Relaxed structures: GaAs0.4375Sb0.5625/Al0.375Ga0.625As0.625Sb0.375 on InP(001)

Each layer is strained to the substrate's lattice, and an alloy is one quasirandom cell.

A superlattice of the two layers (Al9As23Ga39Sb25), relaxed in r2SCAN:
96
Lattice="8.3226 0 0 0 8.3226 0 0 0 35.1257" pbc="T T T"
Ga 8.318 4.17 0.602
Ga 0.044 8.313 0.666
Ga 4.167 4.22 0.75
Ga 4.097 8.271 0.797
As 2.033 0.007 2.149
Sb 2.034 4.159 2.197
Sb 6.288 4.154 2.251
Sb 6.275 8.321 2.259
Ga 2.036 6.352 3.601
Ga 2.004 1.98 3.654
Ga 6.351 2.076 3.837
Ga 6.264 6.237 3.799
As 0.079 2.057 5.2
Sb 4.114 2.059 5.223
Sb 4.084 6.26 5.223
Sb 0.06 6.258 5.276
Ga 0.102 0.12 6.708
Ga 0.117 4.036 6.677
Ga 4.049 0 6.806
Ga 4.033 4.157 6.774
As 2.043 0.034 8.204
Sb 6.268 0.035 8.187
As 2.042 4.124 8.2
Sb 6.266 4.126 8.188
Ga 1.988 6.242 9.518
Ga 2.069 2.079 9.615
Ga 6.363 6.258 9.695
Ga 6.24 2.063 9.79
As 4.102 2.053 11.049
As 0.049 2.066 11.059
As 0.07 6.264 11.057
Sb 4.121 6.258 11.069
Ga 0.036 4.163 12.37
Ga 0.113 0.01 12.467
Ga 4.133 4.034 12.461
Ga 4.034 0.118 12.562
Sb 6.263 0.046 13.949
Sb 6.27 4.116 13.935
As 2.044 0.055 14.022
Sb 2.056 4.133 13.992
Ga 6.209 6.241 15.423
Ga 2.094 6.332 15.397
Ga 1.972 2.025 15.541
Ga 6.366 2.082 15.571
Sb 8.315 6.25 16.926
As 0.005 2.097 17.035
Sb 4.169 2.079 17.01
Sb 4.153 6.249 17.013
Al 8.306 0.079 18.418
Ga 8.272 4.125 18.463
Ga 4.166 0.009 18.568
Ga 4.229 4.155 18.594
Sb 2.044 4.155 20.045
As 6.296 4.171 19.959
Sb 2.031 8.317 20.053
Sb 6.283 8.317 20.061
Al 6.351 2.223 21.454
Al 6.282 6.106 21.505
Ga 1.965 2.079 21.6
Ga 2.049 6.231 21.623
As 4.201 6.191 22.884
Sb 4.192 2.112 22.955
As 8.268 2.119 23
As 8.285 6.202 22.981
Al 4.282 8.181 24.318
Al 8.204 8.312 24.299
Al 8.315 4.172 24.403
Ga 4.16 4.271 24.415
As 2.09 4.202 25.759
As 6.228 4.191 25.755
Sb 2.089 8.296 25.768
As 6.237 8.281 25.771
Ga 6.163 2.09 27.077
Ga 2.188 2.202 27.174
Ga 6.238 6.22 27.17
Ga 2.08 6.133 27.263
As 4.208 2.122 28.574
Sb 8.303 2.122 28.59
As 4.192 6.205 28.584
As 8.287 6.176 28.555
Ga 4.164 0.002 29.892
Al 8.318 8.175 29.929
Ga 4.276 4.166 30.019
Ga 8.199 4.276 30.088
Sb 2.085 4.2 31.489
Sb 2.088 8.278 31.478
Sb 6.232 8.287 31.474
As 6.229 4.213 31.557
Al 6.343 2.161 32.912
Ga 1.977 2.08 32.972
Ga 2.134 6.237 33.106
Al 6.211 6.184 33.057
Sb 4.162 2.078 34.397
As 8.309 2.075 34.39
As 0.003 6.249 34.385
As 4.176 6.248 34.5
